Relaxed structures: Fm-3m Au(100) on Pc Ag2ZnSiO4(010)

9 cells of Au(100) on 2 of Ag2ZnSiO4(010), with [011] along [001]; the film is strained by +3.9% and −4.8% in the plane and +1.1% along its normal. The learned potential PET-MAD placed the film on the substrate, for up to three pairs of terminations. DFT then relaxed up to 6 Å on each side of the interface, with the rest of the substrate held and the rest of the film rigid, and the same atoms of each slab alone.

The interface (Ag40Au54O80Si20Zn20), relaxed in r2SCAN+rVV10:
214
Lattice="5.3016 6.9467 0 -5.5353 6.9467 0 0 0 51.2" pbc="T T F"
O -3.165 6.5 6.547
O 2.254 6.5 6.547
O 1.981 3.814 6.899
O 1.864 10.761 6.899
Ag -5.315 6.994 7.01
Ag 0.103 6.994 7.01
Ag -2.908 8.609 7.045
Ag 2.51 8.609 7.045
Zn 0.157 3.638 7.273
O -1.085 5.029 7.279
Zn 0.04 10.585 7.273
O -1.202 11.976 7.279
Si -2.712 5.21 7.396
Si 2.706 5.21 7.396
O -0.478 2.003 8.001
O -0.595 8.95 8.001
O -3.144 5.394 8.989
O 2.274 5.394 8.989
Si -0.013 1.705 9.555
Si -0.13 8.652 9.555
Ag -0.053 5.235 9.716
O -3.951 8.396 9.662
O 1.467 8.396 9.662
Ag -0.17 12.182 9.716
Zn -2.828 6.918 10.142
Zn 2.59 6.918 10.142
O -0.931 7.338 10.093
O 4.487 7.338 10.093
Ag -2.84 10.363 10.087
Ag 2.578 10.363 10.087
O -0.407 3.042 10.419
O -0.524 9.989 10.419
O -3.174 6.499 12.031
O 2.245 6.499 12.031
Zn -0.03 3.457 12.279
Ag -5.468 6.924 12.325
Ag -0.05 6.924 12.325
Zn -0.147 10.403 12.279
O 1.875 3.853 12.353
O 1.758 10.8 12.353
O -1.151 4.944 12.808
Ag -2.875 8.672 12.825
Ag 2.543 8.672 12.825
O -1.268 11.891 12.808
Si -2.763 5.177 12.911
Si 2.656 5.177 12.911
O -0.442 1.953 13.436
O -0.559 8.899 13.436
O -3.209 5.426 14.466
O 2.209 5.426 14.466
Si 0.005 1.704 14.991
Si -0.112 8.651 14.991
Ag -0.108 5.198 15.077
O -3.919 8.418 15.094
O 1.5 8.418 15.094
Ag -0.225 12.145 15.077
O -0.893 7.327 15.549
O 4.525 7.327 15.549
Ag -2.7 3.451 15.576
Zn -2.797 6.93 15.623
Zn 2.621 6.93 15.623
Ag -2.817 10.398 15.576
O -0.406 3.026 15.871
O -0.523 9.972 15.871
O -3.174 6.499 17.49
O 2.245 6.499 17.49
Zn -0.03 3.457 17.738
Zn -0.147 10.403 17.738
O 1.875 3.853 17.812
Ag -5.468 6.924 17.784
Ag -0.05 6.924 17.784
O 1.758 10.8 17.812
O -1.151 4.944 18.267
Ag -2.875 8.672 18.284
Ag 2.543 8.672 18.284
O -1.268 11.891 18.267
Si -2.763 5.177 18.37
Si 2.656 5.177 18.37
O -0.442 1.953 18.895
O -0.559 8.899 18.895
O -3.209 5.426 19.925
O 2.209 5.426 19.925
Si 0.005 1.704 20.45
Si -0.112 8.651 20.45
Ag -0.108 5.198 20.536
Ag -0.225 12.145 20.536
O -3.919 8.418 20.553
O 1.5 8.418 20.553
Ag -2.7 3.451 21.036
O -0.893 7.327 21.008
O 4.525 7.327 21.008
Ag -2.817 10.398 21.036
Zn -2.797 6.93 21.082
Zn 2.621 6.93 21.082
O -0.406 3.026 21.33
O -0.523 9.972 21.33
O -3.174 6.499 22.949
O 2.245 6.499 22.949
Zn -0.03 3.457 23.197
Ag -5.468 6.924 23.243
Ag -0.05 6.924 23.243
Zn -0.147 10.403 23.197
O 1.875 3.853 23.271
O 1.758 10.8 23.271
O -1.151 4.944 23.726
Ag -2.875 8.672 23.743
Ag 2.543 8.672 23.743
O -1.268 11.891 23.726
Si -2.763 5.177 23.829
Si 2.656 5.177 23.829
O -0.442 1.953 24.354
O -0.559 8.899 24.354
O -3.209 5.426 25.384
O 2.209 5.426 25.384
Si 0.005 1.704 25.909
Si -0.112 8.651 25.909
Ag -0.108 5.198 25.995
O -3.919 8.418 26.012
O 1.5 8.418 26.012
Ag -0.225 12.145 25.995
Ag -2.7 3.451 26.495
Zn -2.797 6.93 26.541
Zn 2.621 6.93 26.541
O -0.893 7.327 26.467
O 4.525 7.327 26.467
Ag -2.817 10.398 26.495
O -0.406 3.026 26.789
O -0.523 9.972 26.789
O -3.095 6.429 28.425
O 2.315 6.426 28.407
Ag -0.005 6.694 28.607
Ag -0.122 13.617 28.606
Zn -0.052 3.404 28.671
Zn -0.17 10.375 28.669
O 1.742 10.748 28.732
O 1.858 3.814 28.778
Ag -2.911 8.637 29.116
Ag 2.539 8.633 29.115
O -1.163 4.833 29.34
Si -2.772 5.098 29.332
Si 2.663 5.125 29.34
O -1.272 11.788 29.367
O -0.42 1.751 29.628
O -0.584 8.732 29.62
O -3.312 5.341 30.864
O 2.142 5.416 30.87
Si -0.119 1.637 31.227
Si -0.194 8.559 31.192
O 1.432 8.395 31.32
O -4.031 8.402 31.437
Ag -0.152 5.138 31.66
O -0.988 7.236 31.766
O 4.414 7.258 31.821
Zn -2.907 6.918 31.899
O -0.657 2.979 31.961
Ag 2.538 3.445 32.005
Zn 2.494 6.934 32.026
O -0.689 9.855 32.044
Ag -0.251 12.085 31.972
Ag 2.341 10.389 32.283
Au -3.318 5.505 34.146
Au 0.913 6.198 34.135
Au -0.851 3.907 34.23
Au 3.326 4.813 34.242
Au 0.235 10.115 34.214
Au 1.572 2.347 34.321
Au 5.14 7.017 34.257
Au -1.575 7.755 34.258
Au 2.638 8.455 34.292
Au -1.865 9.723 36.249
Au 2.283 10.467 36.235
Au -0.567 1.979 36.292
Au 1.214 4.3 36.291
Au -1.211 5.795 36.257
Au -3.647 7.343 36.312
Au 0.508 8.125 36.253
Au -0.12 12.004 36.297
Au 2.974 6.611 36.359
Au -1.577 7.745 38.346
Au 1.538 2.351 38.363
Au -0.906 3.894 38.362
Au 3.294 4.653 38.373
Au -3.333 5.417 38.364
Au 0.858 6.218 38.367
Au 5.077 6.985 38.376
Au 2.628 8.549 38.368
Au 0.195 10.056 38.361
Au -0.575 1.961 40.423
Au 1.192 4.277 40.423
Au -1.242 5.821 40.423
Au 2.96 6.592 40.423
Au -3.676 7.364 40.423
Au 0.525 8.136 40.423
Au -1.909 9.68 40.423
Au 2.293 10.452 40.423
Au -0.141 11.995 40.423
Au 1.518 2.343 42.516
Au -0.917 3.887 42.516
Au 3.285 4.658 42.516
Au -3.351 5.43 42.516
Au 0.851 6.202 42.516
Au 5.052 6.974 42.516
Au -1.584 7.746 42.516
Au 2.618 8.518 42.516
Au 0.184 10.062 42.516
Au -0.581 1.956 44.586
Au 1.186 4.272 44.586
Au -1.248 5.816 44.586
Au 2.953 6.587 44.586
Au -3.682 7.359 44.586
Au 0.519 8.131 44.586
Au -1.915 9.675 44.586
Au 2.286 10.447 44.586
Au -0.148 11.991 44.586

The strained slab of Fm-3m Au(100) alone (Au54), relaxed in r2SCAN+rVV10:
54
Lattice="5.3016 6.9467 0 -5.5353 6.9467 0 0 0 24" pbc="T T F"
Au 1.54 2.34 6.887
Au -0.893 3.885 6.887
Au 3.307 4.657 6.887
Au -3.329 5.426 6.887
Au 0.874 6.202 6.887
Au 5.075 6.971 6.887
Au -1.562 7.742 6.886
Au 2.641 8.517 6.887
Au 0.205 10.058 6.887
Au -0.563 1.954 8.915
Au 1.204 4.27 8.914
Au -1.23 5.813 8.915
Au 2.971 6.586 8.915
Au -3.665 7.357 8.915
Au 0.537 8.129 8.916
Au -1.898 9.673 8.914
Au 2.304 10.444 8.916
Au -0.13 11.988 8.915
Au 1.536 2.34 10.989
Au -0.899 3.884 10.989
Au 3.302 4.656 10.989
Au -3.333 5.428 10.99
Au 0.868 6.199 10.989
Au 5.07 6.971 10.989
Au -1.566 7.743 10.989
Au 2.636 8.515 10.99
Au 0.201 10.059 10.99
Au -0.567 1.954 13.041
Au 1.201 4.269 13.041
Au -1.234 5.813 13.041
Au 2.968 6.585 13.041
Au -3.668 7.357 13.041
Au 0.534 8.129 13.041
Au -1.901 9.672 13.041
Au 2.301 10.444 13.041
Au -0.133 11.988 13.041
Au 1.526 2.335 15.134
Au -0.908 3.879 15.134
Au 3.293 4.651 15.134
Au -3.343 5.423 15.134
Au 0.859 6.195 15.134
Au 5.06 6.966 15.134
Au -1.575 7.738 15.134
Au 2.626 8.51 15.134
Au 0.192 10.054 15.134
Au -0.573 1.949 17.204
Au 1.194 4.264 17.204
Au -1.24 5.808 17.204
Au 2.961 6.58 17.204
Au -3.674 7.352 17.204
Au 0.527 8.124 17.204
Au -1.907 9.667 17.204
Au 2.294 10.439 17.204
Au -0.14 11.983 17.204
